Relaxed structures from a DFT study of CF3CO adsorbed on Rh(111) precovered with 4.0 N per nm²

They can include metastable forms and reference structures, such as a clean host or a free molecule. Learned potentials proposed many of the starting structures, and made any amorphous part.

A slab (C2F3N4ORh64), relaxed in rev-vdW-DF2 with the first 32 atoms held:
74
Lattice="10.7803 0 0 -5.3901 9.336 0 0 0 25" pbc="T T F"
Rh 0 1.556 6
Rh 2.695 1.556 6
Rh 5.39 1.556 6
Rh 8.085 1.556 6
Rh -1.347 3.89 6
Rh 1.347 3.89 6
Rh 4.043 3.89 6
Rh 6.738 3.89 6
Rh -2.695 6.224 6
Rh 0 6.224 6
Rh 2.695 6.224 6
Rh 5.39 6.224 6
Rh -4.043 8.558 6
Rh -1.348 8.558 6
Rh 1.348 8.558 6
Rh 4.043 8.558 6
Rh 1.347 0.778 8.2
Rh 4.043 0.778 8.2
Rh 6.738 0.778 8.2
Rh 9.433 0.778 8.2
Rh 0 3.112 8.2
Rh 2.695 3.112 8.2
Rh 5.39 3.112 8.2
Rh 8.085 3.112 8.2
Rh -1.347 5.446 8.2
Rh 1.347 5.446 8.2
Rh 4.043 5.446 8.2
Rh 6.738 5.446 8.2
Rh -2.695 7.78 8.2
Rh 0 7.78 8.2
Rh 2.695 7.78 8.2
Rh 5.39 7.78 8.2
Rh 1.35 2.329 10.335
Rh 6.729 2.329 10.336
Rh -4.045 7.005 10.328
Rh 1.343 7.006 10.326
Rh 0.008 0.003 10.368
Rh 2.691 0.002 10.375
Rh 5.397 0.005 10.375
Rh 8.078 0.002 10.37
Rh -1.35 2.347 10.386
Rh 4.04 2.335 10.397
Rh 0.008 4.668 10.365
Rh 2.693 4.663 10.368
Rh 5.397 4.665 10.368
Rh 8.079 4.667 10.363
Rh -1.349 7.029 10.409
Rh 4.039 7.018 10.386
Rh -1.352 3.935 12.529
Rh 4.037 3.96 12.535
Rh 4.04 8.612 12.532
Rh -0.032 1.528 12.631
Rh 8.105 1.529 12.628
Rh 1.347 3.89 12.608
Rh 6.734 3.891 12.606
Rh -2.667 6.183 12.611
Rh -0.039 6.18 12.617
Rh 2.724 6.195 12.615
Rh 5.347 6.195 12.62
Rh -4.059 8.564 12.597
Rh -1.351 8.569 12.558
Rh 1.361 8.564 12.601
Rh 5.351 1.55 12.71
Rh 2.722 1.552 12.711
N 1.341 6.995 13.642
N 6.736 6.995 13.64
N 1.255 2.378 13.713
N 6.82 2.379 13.711
C 4.042 1.076 14.296
O -1.352 9.153 14.558
F 4.043 3.287 15.264
C 4.045 1.96 15.566
F 2.957 1.709 16.314
F 5.14 1.711 16.307

A slab (C2F3N4ORh64), relaxed in rev-vdW-DF2 with the first 32 atoms held:
74
Lattice="10.7803 0 0 -5.3901 9.336 0 0 0 25" pbc="T T F"
Rh 0 1.556 6
Rh 2.695 1.556 6
Rh 5.39 1.556 6
Rh 8.085 1.556 6
Rh -1.347 3.89 6
Rh 1.347 3.89 6
Rh 4.043 3.89 6
Rh 6.738 3.89 6
Rh -2.695 6.224 6
Rh 0 6.224 6
Rh 2.695 6.224 6
Rh 5.39 6.224 6
Rh -4.043 8.558 6
Rh -1.348 8.558 6
Rh 1.348 8.558 6
Rh 4.043 8.558 6
Rh 1.347 0.778 8.2
Rh 4.043 0.778 8.2
Rh 6.738 0.778 8.2
Rh 9.433 0.778 8.2
Rh 0 3.112 8.2
Rh 2.695 3.112 8.2
Rh 5.39 3.112 8.2
Rh 8.085 3.112 8.2
Rh -1.347 5.446 8.2
Rh 1.347 5.446 8.2
Rh 4.043 5.446 8.2
Rh 6.738 5.446 8.2
Rh -2.695 7.78 8.2
Rh 0 7.78 8.2
Rh 2.695 7.78 8.2
Rh 5.39 7.78 8.2
Rh -0.004 0.006 10.32
Rh 6.738 2.327 10.329
Rh 0.005 4.673 10.337
Rh 1.344 7.001 10.336
Rh 2.687 0.009 10.364
Rh 5.393 0.001 10.39
Rh 8.085 0.005 10.383
Rh -1.343 2.332 10.388
Rh 1.342 2.318 10.378
Rh 4.047 2.329 10.374
Rh -2.682 4.668 10.372
Rh 2.68 4.674 10.364
Rh 5.387 4.654 10.364
Rh -1.331 7.015 10.417
Rh 4.043 7.017 10.374
Rh 6.734 7.007 10.36
Rh 4.004 3.95 12.537
Rh -2.737 6.243 12.535
Rh 5.402 6.178 12.535
Rh 0.019 1.559 12.603
Rh 2.765 1.602 12.641
Rh 8.056 1.577 12.621
Rh 1.386 3.833 12.615
Rh -1.367 3.874 12.599
Rh 6.735 3.955 12.625
Rh 2.766 6.238 12.607
Rh -3.997 8.522 12.599
Rh -1.389 8.54 12.586
Rh 1.367 8.597 12.6
Rh 4.051 8.565 12.61
Rh 5.362 1.573 12.715
Rh 0.003 6.225 12.715
N 6.787 2.426 13.727
N 0.004 4.531 13.687
N 1.471 7.083 13.684
N -5.346 9.325 13.654
C 3.952 1.148 14.267
O -1.432 9.225 14.548
F 4.084 3.359 15.235
C 3.937 2.038 15.531
F 2.759 1.897 16.174
F 4.926 1.698 16.373

A slab (C2F3N4ORh64), relaxed in rev-vdW-DF2 with the first 32 atoms held:
74
Lattice="10.7803 0 0 -5.3901 9.336 0 0 0 25" pbc="T T F"
Rh 0 1.556 6
Rh 2.695 1.556 6
Rh 5.39 1.556 6
Rh 8.085 1.556 6
Rh -1.347 3.89 6
Rh 1.347 3.89 6
Rh 4.043 3.89 6
Rh 6.738 3.89 6
Rh -2.695 6.224 6
Rh 0 6.224 6
Rh 2.695 6.224 6
Rh 5.39 6.224 6
Rh -4.043 8.558 6
Rh -1.348 8.558 6
Rh 1.348 8.558 6
Rh 4.043 8.558 6
Rh 1.347 0.778 8.2
Rh 4.043 0.778 8.2
Rh 6.738 0.778 8.2
Rh 9.433 0.778 8.2
Rh 0 3.112 8.2
Rh 2.695 3.112 8.2
Rh 5.39 3.112 8.2
Rh 8.085 3.112 8.2
Rh -1.347 5.446 8.2
Rh 1.347 5.446 8.2
Rh 4.043 5.446 8.2
Rh 6.738 5.446 8.2
Rh -2.695 7.78 8.2
Rh 0 7.78 8.2
Rh 2.695 7.78 8.2
Rh 5.39 7.78 8.2
Rh -2.699 4.675 10.321
Rh 4.037 7.011 10.328
Rh -2.7 9.333 10.333
Rh 2.696 9.328 10.336
Rh 5.383 0.005 10.377
Rh 10.777 0 10.411
Rh 1.335 2.339 10.374
Rh 4.033 2.328 10.356
Rh 6.743 2.335 10.368
Rh 9.428 2.326 10.361
Rh -0.008 4.679 10.373
Rh 2.692 4.666 10.371
Rh 5.384 4.683 10.377
Rh -4.038 7.008 10.385
Rh -1.336 6.988 10.414
Rh 1.359 7.008 10.379
Rh -0.013 1.602 12.524
Rh 5.368 1.607 12.519
Rh 4.037 3.841 12.54
Rh 2.675 1.638 12.618
Rh 8.072 1.592 12.594
Rh -1.336 3.858 12.585
Rh 6.676 3.87 12.613
Rh -2.7 6.227 12.611
Rh 2.687 6.179 12.586
Rh 5.401 6.222 12.602
Rh 0.046 6.26 12.626
Rh -1.327 8.537 12.626
Rh -4.052 8.563 12.614
Rh 1.28 8.566 12.617
Rh 1.323 3.917 12.707
Rh 4.036 8.57 12.732
N 2.704 0.054 13.64
N 8.072 4.643 13.642
N 7.937 0.093 13.697
N 4.035 6.867 13.704
C 0.905 4.536 14.498
O 0.317 5.624 14.672
F 0.647 2.522 15.743
F 2.598 3.516 15.824
C 1.265 3.724 15.776
F 0.894 4.359 16.896

A slab (C2F3N4ORh64), relaxed in rev-vdW-DF2 with the first 32 atoms held:
74
Lattice="10.7803 0 0 -5.3901 9.336 0 0 0 25" pbc="T T F"
Rh 0 1.556 6
Rh 2.695 1.556 6
Rh 5.39 1.556 6
Rh 8.085 1.556 6
Rh -1.347 3.89 6
Rh 1.347 3.89 6
Rh 4.043 3.89 6
Rh 6.738 3.89 6
Rh -2.695 6.224 6
Rh 0 6.224 6
Rh 2.695 6.224 6
Rh 5.39 6.224 6
Rh -4.043 8.558 6
Rh -1.348 8.558 6
Rh 1.348 8.558 6
Rh 4.043 8.558 6
Rh 1.347 0.778 8.2
Rh 4.043 0.778 8.2
Rh 6.738 0.778 8.2
Rh 9.433 0.778 8.2
Rh 0 3.112 8.2
Rh 2.695 3.112 8.2
Rh 5.39 3.112 8.2
Rh 8.085 3.112 8.2
Rh -1.347 5.446 8.2
Rh 1.347 5.446 8.2
Rh 4.043 5.446 8.2
Rh 6.738 5.446 8.2
Rh -2.695 7.78 8.2
Rh 0 7.78 8.2
Rh 2.695 7.78 8.2
Rh 5.39 7.78 8.2
Rh 8.085 0.005 10.329
Rh 1.352 2.34 10.345
Rh -2.696 4.67 10.322
Rh 2.688 4.66 10.34
Rh 0.018 0.005 10.396
Rh 2.7 0.01 10.365
Rh 5.391 0.018 10.371
Rh -1.343 2.335 10.382
Rh 4.026 2.34 10.373
Rh 6.741 2.33 10.385
Rh 0.002 4.669 10.405
Rh 5.39 4.68 10.376
Rh -4.038 7.01 10.37
Rh -1.34 6.997 10.363
Rh 1.352 7 10.365
Rh 4.036 7.006 10.362
Rh 5.357 1.595 12.538
Rh -0.006 6.28 12.528
Rh 5.384 6.256 12.513
Rh -0.024 1.552 12.603
Rh 8.076 1.56 12.611
Rh -1.352 3.895 12.605
Rh 4.088 3.889 12.611
Rh 6.696 3.86 12.619
Rh -2.692 6.264 12.6
Rh 2.695 6.269 12.593
Rh -4.065 8.485 12.596
Rh 1.277 8.534 12.623
Rh 4.076 8.54 12.614
Rh -1.353 8.552 12.637
Rh 2.716 1.502 12.717
Rh 1.345 3.894 12.726
N 8.061 4.69 13.648
N 2.671 9.309 13.639
N 1.26 2.258 13.743
N 2.825 4.771 13.692
C 3.078 0.033 14.26
O -3.422 8.779 14.546
F 4.979 1.183 15.219
C 3.856 0.472 15.523
F -1.146 8.722 16.221
F 3.094 1.241 16.317
